Relaxed structures: SrRh6Sn3As

One point defect at a time was put into SrRh6Sn3As: Rh vacancy (11-fold site); Sn vacancy; Sr interstitial. The perfect cell has 33 atoms. Its lattice was held, and the atoms relaxed.

A neutral Rh vacancy (11-fold site) in SrRh6Sn3As (P-6m2), 33-atom cell, relaxed in r2SCAN:
32
Lattice="7.4984 0 4.0072 -3.7492 6.4938 4.0072 -3.7492 -6.4938 4.0072" pbc="T T T"
Rh 1.607 -3.39 4.007
As -3.741 -2.17 4.007
As 3.765 -2.147 4.027
Sr 0.031 0.06 4.005
Rh 3.734 0.33 3.995
Rh -2.168 3.095 4.019
As -0.007 4.306 3.987
Sn -1.547 -5.22 5.949
Sn 1.541 -5.225 6.005
Rh -3.743 -3.771 5.959
Sn 0 -2.53 5.959
Rh -5.13 -1.374 5.998
Rh -2.358 -1.358 5.966
Rh 2.374 -1.364 6.024
Sn -2.203 1.278 6.017
Sn 2.206 1.286 6.015
Sn 5.301 1.269 6.011
Rh 0.009 2.728 6.01
Sn 3.739 3.94 6.006
Rh -1.386 5.129 6.011
Rh 1.391 5.122 6.011
Rh 3.746 -3.772 6.056
Rh 5.143 -1.367 6.062
Sn -5.307 1.265 6.063
Sn -3.751 3.949 6.072
Rh -1.594 -3.395 7.952
Rh 1.595 -3.404 8.013
Sr 0.008 -0.005 8.014
Rh -3.759 0.303 8.015
Rh 3.745 0.32 8.015
Sr 3.712 6.437 8.016
Rh 2.143 3.078 8.077

A neutral Rh vacancy (11-fold site) in SrRh6Sn3As (P-6m2), 33-atom cell, relaxed in PBEsol:
32
Lattice="7.4616 0 3.9726 -3.7308 6.4619 3.9726 -3.7308 -6.4619 3.9726" pbc="T T T"
Rh 1.612 -3.376 3.973
As -3.711 -2.166 3.973
As 3.751 -2.133 3.991
Sr 0.039 0.074 3.967
Rh -3.737 0.32 3.979
Rh 3.712 0.336 3.957
Rh -2.165 3.079 3.989
As -0.008 4.281 3.955
Sn -1.547 -5.189 5.879
Rh -3.73 -3.749 5.913
Sn -0.005 -2.51 5.892
Rh -5.104 -1.367 5.946
Rh -2.352 -1.353 5.919
Sn 1.542 -5.204 5.952
Rh 3.726 -3.748 5.999
Rh 2.363 -1.358 5.972
Rh 5.112 -1.357 6.004
Sn -5.291 1.26 6.025
Sn -2.184 1.267 5.966
Sn 2.191 1.277 5.965
Sn 5.277 1.261 5.959
Rh 0.01 2.719 5.958
Sn -3.741 3.935 6.039
Sn 3.721 3.926 5.952
Rh -1.378 5.104 5.959
Rh 1.381 5.094 5.959
Rh -1.582 -3.383 7.881
Rh 1.585 -3.386 7.939
Sr 0.013 -0.008 7.945
Rh -3.731 0.292 7.945
Rh 2.139 3.062 8.01
Sr 3.686 6.391 7.951

A neutral Sn vacancy in SrRh6Sn3As (P-6m2), 33-atom cell, relaxed in r2SCAN:
32
Lattice="7.4984 0 4.0072 -3.7492 6.4938 4.0072 -3.7492 -6.4938 4.0072" pbc="T T T"
Rh -1.554 -3.402 4.001
As -3.722 -2.204 4.029
As 3.73 -2.153 4.007
Sr 0.049 -0.028 4.007
Rh -3.752 0.278 4.021
Rh 3.724 0.285 4.046
Rh 2.169 3.047 4.013
Rh -2.117 3.11 3.993
Sn -1.39 -5.238 5.976
Rh -3.697 -3.806 6.016
Rh 3.73 -3.752 6.013
Sn 0.092 -2.671 6.046
Rh -5.141 -1.361 6.011
Rh -2.301 -1.389 6.005
Rh 2.361 -1.375 6.049
Rh 5.147 -1.357 6.019
Sn -5.316 1.276 6.002
Sn -2.227 1.288 5.983
Sn 5.269 1.284 6.039
Rh 0 2.715 6.002
Sn -3.741 3.981 5.96
Sn 3.736 3.966 6.019
Rh -1.378 5.137 5.972
Rh 1.365 5.139 6.009
Sn 2.18 1.25 6.062
Sr 3.535 -6.334 7.912
As -3.701 -2.168 7.992
Rh -3.736 0.279 7.959
Rh -2.134 3.127 7.975
Rh 2.123 3.103 8.014
Rh 1.64 -3.397 8.07
Sr -0.246 0.106 8.117

A neutral Sn vacancy in SrRh6Sn3As (P-6m2), 33-atom cell, relaxed in PBEsol:
32
Lattice="7.4616 0 3.9726 -3.7308 6.4619 3.9726 -3.7308 -6.4619 3.9726" pbc="T T T"
Rh -1.551 -3.386 3.964
As -3.71 -2.196 3.991
As 3.712 -2.143 3.973
Sr 0.051 -0.029 3.973
Rh -3.737 0.277 3.986
Rh 3.718 0.294 4.004
Rh 2.157 3.036 3.981
Rh -2.108 3.098 3.959
Sn -1.394 -5.211 5.926
Sn -2.206 1.279 5.926
Sn -3.723 3.967 5.913
Rh -1.368 5.11 5.927
Rh -3.681 -3.784 5.967
Rh 3.7 -3.742 5.956
Sn 0.085 -2.649 5.992
Rh -5.107 -1.359 5.959
Rh -2.294 -1.382 5.951
Rh 2.352 -1.37 5.991
Rh 5.113 -1.359 5.967
Sn 2.165 1.241 6.005
Sn -5.294 1.264 5.954
Sn 5.251 1.271 5.992
Rh 0.003 2.713 5.951
Sn 3.72 3.953 5.964
Rh 1.359 5.129 5.961
Sr 3.518 -6.307 7.845
As -3.684 -2.151 7.927
Rh -3.703 0.289 7.9
Rh -2.126 3.095 7.914
Rh 2.116 3.086 7.945
Rh 1.629 -3.4 7.99
Sr -0.241 0.107 8.045

A neutral Sr interstitial in SrRh6Sn3As (P-6m2), 33-atom cell, relaxed in r2SCAN:
34
Lattice="7.4984 0 4.0072 -3.7492 6.4938 4.0072 -3.7492 -6.4938 4.0072" pbc="T T T"
Sr -3.336 -5.157 4.033
Rh 1.627 -3.362 4.039
Sr 0.002 -0.006 4.008
Rh 3.85 0.293 4.034
Rh -3.715 0.372 3.975
Rh -2.273 3.145 4.014
Rh -1.466 -3.214 4.15
As -3.724 -2.05 4.143
Rh 3.812 -3.686 5.815
Sn 3.817 3.892 5.82
Rh 1.367 5.175 5.781
Sn -5.176 1.338 5.869
Sn 2.194 1.257 5.909
Rh -0.008 2.776 5.905
Sn 1.605 -5.175 5.955
Rh -5.185 -1.271 6.048
Rh 2.426 -1.334 6.011
Sn -2.137 1.3 6.011
Rh -1.434 5.225 5.974
Sn 0.066 -2.429 6.112
Rh -2.35 -1.281 6.117
Sn 5.342 1.297 6.066
Sn -1.405 -5.152 6.201
Rh -3.741 -3.672 6.24
Rh 5.156 -1.358 6.207
Sn -3.689 3.913 6.152
Rh 2.108 2.976 7.872
As -0.029 4.349 7.878
Rh 1.729 -3.381 7.987
Rh -1.615 -3.331 8.014
As -3.891 -2.016 8.014
Sr 0.064 0.101 8.014
Rh -3.803 0.496 8.008
Sr 2.856 5.568 7.988

A neutral Sr interstitial in SrRh6Sn3As (P-6m2), 33-atom cell, relaxed in PBEsol:
34
Lattice="7.4616 0 3.9726 -3.7308 6.4619 3.9726 -3.7308 -6.4619 3.9726" pbc="T T T"
Rh -3.697 0.369 3.939
Sr -3.32 -5.144 4.003
Rh 1.62 -3.345 4.006
Sr 0.001 -0.006 3.971
Rh 3.837 0.296 4.002
Rh -2.259 3.129 3.976
Rh -1.462 -3.212 4.108
As -3.706 -2.051 4.096
Rh 1.357 5.147 5.743
Rh 3.794 -3.666 5.775
Sn -5.156 1.332 5.826
Sn 3.794 3.876 5.769
Sn 1.605 -5.156 5.908
Sn 2.173 1.249 5.857
Rh -0.01 2.768 5.862
Rh -1.427 5.2 5.928
Rh -5.159 -1.265 5.99
Rh 2.417 -1.33 5.959
Sn -2.121 1.29 5.959
Sn 5.325 1.287 6.009
Sn -1.403 -5.125 6.149
Sn 0.062 -2.407 6.06
Rh 5.129 -1.354 6.143
Rh -2.345 -1.276 6.056
Sn -3.674 3.899 6.092
Rh -3.722 -3.65 6.175
Rh 2.108 2.971 7.81
As -0.019 4.334 7.822
Rh 1.719 -3.372 7.916
Rh -1.623 -3.305 7.945
As -3.874 -2.005 7.945
Sr 0.063 0.102 7.947
Rh -3.782 0.491 7.942
Sr 2.852 5.546 7.914
